Relaxed structures from a DFT study of NMe3 adsorbed on bare Si(100), with buckled dimers (p(2×2))

They can include metastable forms and reference structures, such as a clean host or a free molecule. Learned potentials proposed many of the starting structures, and made any amorphous part.

A slab (C3H25NSi56), relaxed in r2SCAN+rVV10 with the first 32 atoms held:
85
Lattice="10.8715 0 0 0 10.8715 0 0 0 30" pbc="T T F"
H 0.814 0.797 5.007
H 6.227 0.815 5
H 1.92 1.904 5.007
H 7.338 1.927 5
H 3.515 3.532 5.007
H 8.969 3.509 5
H 4.622 4.638 5.007
H 10.08 4.62 5
H 6.25 6.233 5.007
H 0.791 6.251 5
H 7.356 7.339 5.007
H 1.903 7.362 5
H 3.533 8.945 5
H 8.951 8.968 5.007
H 4.644 10.056 5
H 10.057 10.074 5.007
Si 0 0 5.929
Si 5.436 0 5.929
Si 2.718 2.718 5.929
Si 8.154 2.718 5.929
Si 0 5.436 5.929
Si 5.436 5.436 5.929
Si 2.718 8.154 5.929
Si 8.154 8.154 5.929
Si 4.077 1.359 7.287
Si 9.513 1.359 7.287
Si 1.359 4.077 7.287
Si 6.795 4.077 7.287
Si 4.077 6.795 7.287
Si 9.513 6.795 7.287
Si 1.359 9.513 7.287
Si 6.795 9.513 7.287
Si 8.146 0.012 8.649
Si 5.481 2.676 8.646
Si 10.819 2.771 8.637
Si 2.707 5.444 8.649
Si 8.162 5.428 8.647
Si 0.042 8.109 8.646
Si 5.395 8.195 8.635
Si 2.732 10.858 8.637
Si 1.335 1.384 9.877
Si 4.109 4.066 9.914
Si 6.772 6.819 9.905
Si 9.524 9.482 9.913
Si 6.824 1.349 10.104
Si 9.49 4.099 10.104
Si 1.369 6.765 10.103
Si 4.063 9.527 10.083
Si 0.004 0.01 11.205
Si 2.708 2.715 11.205
Si 5.452 5.436 11.245
Si 8.153 8.141 11.244
Si 8.153 2.736 11.529
Si 10.853 5.436 11.528
Si 2.735 8.136 11.483
Si 5.454 10.854 11.485
Si 4.079 1.482 12.707
Si 1.237 9.51 12.706
Si 9.674 1.357 12.75
Si 1.358 3.914 12.75
Si 6.67 4.142 12.784
Si 4.237 6.804 12.767
Si 9.448 6.923 12.779
Si 6.783 9.35 12.77
Si 2.045 0.673 13.467
Si 3.416 4.743 13.466
Si 8.845 10.17 13.467
Si 7.525 6.069 13.897
Si 4.966 3.144 14.124
Si 10.448 8.621 14.124
Si 0.481 2.236 14.208
Si 5.831 7.753 14.258
H 8.78 3.682 15.133
H 9.991 4.983 15.156
C 9.134 4.557 15.676
N 8.046 5.568 15.739
H 6.551 4.085 15.99
H 9.404 7.175 16.012
C 6.89 4.997 16.479
H 6.081 5.727 16.483
C 8.522 6.757 16.496
H 7.727 7.502 16.512
H 9.427 4.267 16.688
H 7.203 4.778 17.502
H 8.767 6.446 17.515

A slab (C3H25NSi56), relaxed in r2SCAN+rVV10 with the first 32 atoms held:
85
Lattice="10.8715 0 0 0 10.8715 0 0 0 30" pbc="T T F"
H 0.814 0.797 5.007
H 6.227 0.815 5
H 1.92 1.904 5.007
H 7.338 1.927 5
H 3.515 3.532 5.007
H 8.969 3.509 5
H 4.622 4.638 5.007
H 10.08 4.62 5
H 6.25 6.233 5.007
H 0.791 6.251 5
H 7.356 7.339 5.007
H 1.903 7.362 5
H 3.533 8.945 5
H 8.951 8.968 5.007
H 4.644 10.056 5
H 10.057 10.074 5.007
Si 0 0 5.929
Si 5.436 0 5.929
Si 2.718 2.718 5.929
Si 8.154 2.718 5.929
Si 0 5.436 5.929
Si 5.436 5.436 5.929
Si 2.718 8.154 5.929
Si 8.154 8.154 5.929
Si 4.077 1.359 7.287
Si 9.513 1.359 7.287
Si 1.359 4.077 7.287
Si 6.795 4.077 7.287
Si 4.077 6.795 7.287
Si 9.513 6.795 7.287
Si 1.359 9.513 7.287
Si 6.795 9.513 7.287
Si 8.135 0.025 8.637
Si 5.472 2.685 8.637
Si 10.834 2.761 8.648
Si 8.178 5.415 8.649
Si 2.694 5.452 8.641
Si 0.037 8.113 8.64
Si 5.405 8.183 8.647
Si 2.725 10.861 8.651
Si 1.345 1.385 9.921
Si 4.075 4.057 9.894
Si 6.78 6.79 9.916
Si 9.522 9.505 9.888
Si 6.817 1.364 10.088
Si 9.516 4.096 10.116
Si 1.359 6.771 10.1
Si 4.064 9.518 10.089
Si 2.724 2.721 11.247
Si 5.461 5.373 11.223
Si 8.204 8.113 11.213
Si 10.868 10.862 11.225
Si 5.418 0.027 11.467
Si 8.141 2.743 11.512
Si 2.709 8.148 11.49
Si 0.014 5.439 11.551
Si 9.654 1.379 12.744
Si 4.126 6.663 12.714
Si 6.861 9.466 12.693
Si 4.114 1.529 12.772
Si 1.433 3.941 12.781
Si 6.687 4.137 12.784
Si 9.45 6.9 12.786
Si 1.218 9.515 12.753
Si 6.236 7.356 13.437
Si 2.058 0.698 13.467
Si 8.927 10.176 13.47
Si 3.387 4.738 13.876
Si 7.781 5.811 14.096
Si 0.464 2.249 14.153
Si 5.109 3.108 14.24
Si 10.431 8.578 14.185
H 1.982 7.109 14.984
H 0.882 5.731 15.216
C 1.739 6.264 15.627
N 2.906 5.347 15.692
H 4.257 6.968 15.759
H 1.714 3.647 16.107
H 4.929 5.411 16.295
C 4.052 6.057 16.318
C 2.561 4.176 16.546
H 3.423 3.512 16.594
H 1.499 6.626 16.628
H 3.792 6.306 17.349
H 2.298 4.538 17.542
